Relaxed structures: Fm-3m AcH2(110) on P-3m1 MgAl2C2(0001)

4 cells of AcH2(110) on 10 of MgAl2C2(0001), with [001] along [1-100]; the film is strained by +0.8% and −1.2% in the plane and +0.4% along its normal. The learned potential PET-MAD placed the film on the substrate, for up to three pairs of terminations. DFT then relaxed up to 6 Å on each side of the interface, with the rest of the substrate held and the rest of the film rigid, and the same atoms of each slab alone.

The interface (24 Ac, 80 Al, 80 C, 48 H and 40 Mg atoms), relaxed in r2SCAN+rVV10:
272
Lattice="0 5.8304 0 -16.8311 0 0 0 0 48" pbc="T T F"
Al -15.149 0.975 7.027
Al -11.782 0.975 7.027
Al -8.416 0.975 7.027
Al -5.05 0.975 7.027
Al -1.684 0.975 7.027
Al -13.466 3.891 7.027
Al -10.099 3.891 7.027
Al -6.733 3.891 7.027
Al -3.367 3.891 7.027
Al -0.001 3.891 7.027
C -13.465 1.946 7.458
C -10.099 1.946 7.458
C -6.733 1.946 7.458
C -3.367 1.946 7.458
C 0 1.946 7.458
C -15.148 4.861 7.458
C -11.782 4.861 7.458
C -8.416 4.861 7.458
C -5.05 4.861 7.458
C -1.683 4.861 7.458
Mg -13.464 0.004 9.044
Mg -10.098 0.004 9.044
Mg -6.731 0.004 9.044
Mg -3.365 0.004 9.044
Mg 0.001 0.004 9.044
Mg -15.147 2.919 9.044
Mg -11.781 2.919 9.044
Mg -8.415 2.919 9.044
Mg -5.048 2.919 9.044
Mg -1.682 2.919 9.044
C -15.147 0.973 10.6
C -11.781 0.973 10.6
C -8.415 0.973 10.6
C -5.049 0.973 10.6
C -1.682 0.973 10.6
C -13.464 3.888 10.6
C -10.098 3.888 10.6
C -6.732 3.888 10.6
C -3.365 3.888 10.6
C 0.001 3.888 10.6
Al -13.466 1.945 11.061
Al -10.099 1.945 11.061
Al -6.733 1.945 11.061
Al -3.367 1.945 11.061
Al -0.001 1.945 11.061
Al -15.149 4.86 11.061
Al -11.782 4.86 11.061
Al -8.416 4.86 11.061
Al -5.05 4.86 11.061
Al -1.684 4.86 11.061
Al -15.148 0.972 12.792
Al -11.782 0.972 12.792
Al -8.416 0.972 12.792
Al -5.049 0.972 12.792
Al -1.683 0.972 12.792
Al -13.465 3.887 12.792
Al -10.099 3.887 12.792
Al -6.732 3.887 12.792
Al -3.366 3.887 12.792
Al 0 3.887 12.792
C -13.465 1.944 13.257
C -10.099 1.944 13.257
C -6.732 1.944 13.257
C -3.366 1.944 13.257
C 0 1.944 13.257
C -15.148 4.859 13.257
C -11.782 4.859 13.257
C -8.416 4.859 13.257
C -5.049 4.859 13.257
C -1.683 4.859 13.257
Mg -13.465 0 14.81
Mg -10.099 0 14.81
Mg -6.732 0 14.81
Mg -3.366 0 14.81
Mg 0 0 14.81
Mg -15.148 2.915 14.81
Mg -11.782 2.915 14.81
Mg -8.416 2.915 14.81
Mg -5.049 2.915 14.81
Mg -1.683 2.915 14.81
C -15.148 0.972 16.364
C -11.782 0.972 16.364
C -8.416 0.972 16.364
C -5.049 0.972 16.364
C -1.683 0.972 16.364
C -13.465 3.887 16.364
C -10.099 3.887 16.364
C -6.732 3.887 16.364
C -3.366 3.887 16.364
C 0 3.887 16.364
Al -13.465 1.944 16.828
Al -10.099 1.944 16.828
Al -6.732 1.944 16.828
Al -3.366 1.944 16.828
Al 0 1.944 16.828
Al -15.148 4.859 16.828
Al -11.782 4.859 16.828
Al -8.416 4.859 16.828
Al -5.049 4.859 16.828
Al -1.683 4.859 16.828
Al -15.148 0.972 18.553
Al -11.782 0.972 18.553
Al -8.416 0.972 18.553
Al -5.049 0.972 18.553
Al -1.683 0.972 18.553
Al -13.465 3.887 18.553
Al -10.099 3.887 18.553
Al -6.732 3.887 18.553
Al -3.366 3.887 18.553
Al 0 3.887 18.553
C -13.465 1.944 19.017
C -10.099 1.944 19.017
C -6.732 1.944 19.017
C -3.366 1.944 19.017
C 0 1.944 19.017
C -15.148 4.859 19.017
C -11.782 4.859 19.017
C -8.416 4.859 19.017
C -5.049 4.859 19.017
C -1.683 4.859 19.017
Mg -13.465 0 20.571
Mg -10.099 0 20.571
Mg -6.732 0 20.571
Mg -3.366 0 20.571
Mg 0 0 20.571
Mg -15.148 2.915 20.571
Mg -11.782 2.915 20.571
Mg -8.416 2.915 20.571
Mg -5.049 2.915 20.571
Mg -1.683 2.915 20.571
C -15.148 0.972 22.124
C -11.782 0.972 22.124
C -8.416 0.972 22.124
C -5.049 0.972 22.124
C -1.683 0.972 22.124
C -13.465 3.887 22.124
C -10.099 3.887 22.124
C -6.732 3.887 22.124
C -3.366 3.887 22.124
C 0 3.887 22.124
Al -13.465 1.944 22.589
Al -10.099 1.944 22.589
Al -6.732 1.944 22.589
Al -3.366 1.944 22.589
Al 0 1.944 22.589
Al -15.148 4.859 22.589
Al -11.782 4.859 22.589
Al -8.416 4.859 22.589
Al -5.049 4.859 22.589
Al -1.683 4.859 22.589
Al -15.166 0.979 24.321
Al -11.798 0.98 24.303
Al -8.399 0.98 24.303
Al -5.031 0.979 24.321
Al -1.683 0.958 24.33
Al -16.825 3.877 24.312
Al -13.457 3.887 24.328
Al -6.74 3.887 24.328
Al -3.373 3.877 24.312
Al -10.099 3.882 24.357
C -13.474 1.945 24.772
C -10.099 1.936 24.78
C -6.724 1.944 24.772
C -3.356 1.947 24.77
C -0.01 1.947 24.77
C -1.683 4.835 24.797
C -15.151 4.854 24.785
C -11.78 4.872 24.791
C -8.417 4.872 24.791
C -5.047 4.854 24.785
Mg -10.099 0.14 26.238
Mg -13.554 0.037 26.309
Mg -6.643 0.037 26.309
Mg -1.683 2.873 26.3
Mg -11.832 2.836 26.426
Mg -8.366 2.836 26.426
Mg -15.1 2.904 26.382
Mg -5.098 2.905 26.382
Mg -3.368 5.779 26.356
Mg 0.001 5.779 26.356
C -1.683 0.895 27.746
C -15.177 0.927 27.754
C -5.021 0.928 27.754
C -11.808 1.031 27.904
C -8.389 1.032 27.905
C -13.402 3.855 27.969
C -6.795 3.856 27.968
C -10.098 3.875 28.065
Al -11.75 4.942 28.154
Al -8.447 4.942 28.154
Al -3.341 1.808 28.294
Al -0.025 1.808 28.294
C -16.78 3.826 28.294
C -3.418 3.826 28.293
Al -13.576 1.869 28.467
Al -10.099 1.895 28.51
Al -6.621 1.87 28.467
Al -15.023 4.911 28.515
Al -5.175 4.911 28.515
Al -1.683 4.878 28.585
H -13.932 1.927 30.288
H -6.265 1.929 30.288
H -10.1 2.009 30.446
H -14.6 5.002 30.365
H -5.598 5.003 30.364
H -1.684 4.967 30.508
Ac -12.149 3.517 30.86
Ac -8.052 3.517 30.86
H -1.684 2.154 30.977
Ac -16.491 3.515 31.035
Ac -3.708 3.515 31.034
H -10.101 4.815 31.103
Ac -14.303 0.582 32.809
Ac -5.897 0.582 32.808
H -12.177 1.987 32.801
H -8.024 1.987 32.801
H -12.218 5.01 32.817
H -7.982 5.009 32.817
Ac -10.1 0.57 32.902
Ac -1.685 0.6 32.864
H -16.385 1.93 32.944
H -3.816 1.93 32.944
H -16.417 5.072 32.943
H -3.783 5.072 32.943
H -14.315 1.995 34.899
H -5.886 1.995 34.899
H -1.685 2.017 34.94
Ac -12.231 3.498 34.922
Ac -7.97 3.498 34.922
H -14.325 5.001 34.895
H -10.1 4.951 34.925
H -5.875 5.001 34.895
H -10.1 2.077 34.964
Ac -16.407 3.498 34.95
Ac -3.793 3.498 34.95
H -1.685 4.955 34.967
Ac -14.307 0.582 36.999
Ac -10.099 0.582 36.999
Ac -5.892 0.582 36.999
Ac -1.684 0.582 36.999
H -16.418 2.021 37.033
H -12.21 2.021 37.033
H -8.002 2.021 37.033
H -3.794 2.021 37.033
H -16.411 4.973 37.035
H -12.204 4.973 37.035
H -7.996 4.973 37.035
H -3.788 4.973 37.035
H -14.309 2.031 39.119
H -10.101 2.031 39.119
H -5.894 2.031 39.119
H -1.686 2.031 39.119
Ac -16.412 3.498 39.091
Ac -12.204 3.498 39.091
Ac -7.996 3.498 39.091
Ac -3.788 3.498 39.091
H -14.315 4.964 39.12
H -10.107 4.964 39.12
H -5.899 4.964 39.12
H -1.691 4.964 39.12
Ac -14.306 0.586 41.063
Ac -10.098 0.586 41.063
Ac -5.89 0.586 41.063
Ac -1.683 0.586 41.063
H -16.413 1.917 41.063
H -12.205 1.917 41.063
H -7.997 1.917 41.063
H -3.79 1.917 41.063
H -16.411 5.08 41.069
H -12.203 5.08 41.069
H -7.995 5.08 41.069
H -3.787 5.08 41.069

The strained slab of Fm-3m AcH2(110) alone (24 Ac and 48 H atoms), relaxed in r2SCAN+rVV10:
72
Lattice="0 5.8304 0 -16.8311 0 0 0 0 24" pbc="T T F"
H -14.309 2.121 6.841
H -10.101 2.121 6.84
H -5.893 2.121 6.84
H -1.686 2.121 6.84
H -14.309 4.818 6.842
H -10.101 4.819 6.841
H -5.893 4.819 6.841
H -1.686 4.818 6.842
Ac -16.413 3.47 6.934
Ac -12.205 3.47 6.934
Ac -7.997 3.47 6.934
Ac -3.789 3.47 6.934
Ac -14.309 0.555 8.834
Ac -10.101 0.555 8.834
Ac -5.893 0.555 8.834
Ac -1.685 0.555 8.834
H -16.412 2.006 8.838
H -12.205 2.006 8.838
H -7.997 2.006 8.838
H -3.789 2.006 8.838
H -16.412 4.934 8.839
H -12.205 4.934 8.839
H -7.997 4.934 8.839
H -3.789 4.934 8.839
H -14.308 2.013 10.94
H -10.1 2.013 10.939
H -5.892 2.013 10.94
H -1.684 2.013 10.94
Ac -16.412 3.47 10.948
Ac -12.204 3.469 10.949
Ac -7.996 3.469 10.949
Ac -3.788 3.469 10.949
H -14.307 4.926 10.939
H -10.1 4.927 10.939
H -5.892 4.927 10.939
H -1.684 4.926 10.939
Ac -14.306 0.554 12.998
Ac -10.098 0.554 12.998
Ac -5.89 0.554 12.998
Ac -1.682 0.554 12.998
H -16.416 1.992 13.032
H -12.208 1.992 13.032
H -8.001 1.992 13.032
H -3.793 1.992 13.032
H -16.41 4.945 13.033
H -12.202 4.945 13.033
H -7.994 4.945 13.033
H -3.786 4.945 13.033
H -14.308 2.003 15.118
H -10.1 2.003 15.118
H -5.892 2.003 15.118
H -1.685 2.003 15.118
Ac -16.41 3.47 15.09
Ac -12.202 3.47 15.09
Ac -7.995 3.47 15.09
Ac -3.787 3.47 15.09
H -14.313 4.936 15.118
H -10.105 4.936 15.118
H -5.898 4.936 15.118
H -1.69 4.936 15.118
Ac -14.304 0.557 17.061
Ac -10.097 0.557 17.061
Ac -5.889 0.557 17.061
Ac -1.681 0.557 17.061
H -16.412 1.889 17.062
H -12.204 1.889 17.062
H -7.996 1.889 17.062
H -3.788 1.889 17.062
H -16.409 5.052 17.068
H -12.201 5.052 17.068
H -7.994 5.052 17.068
H -3.786 5.052 17.068
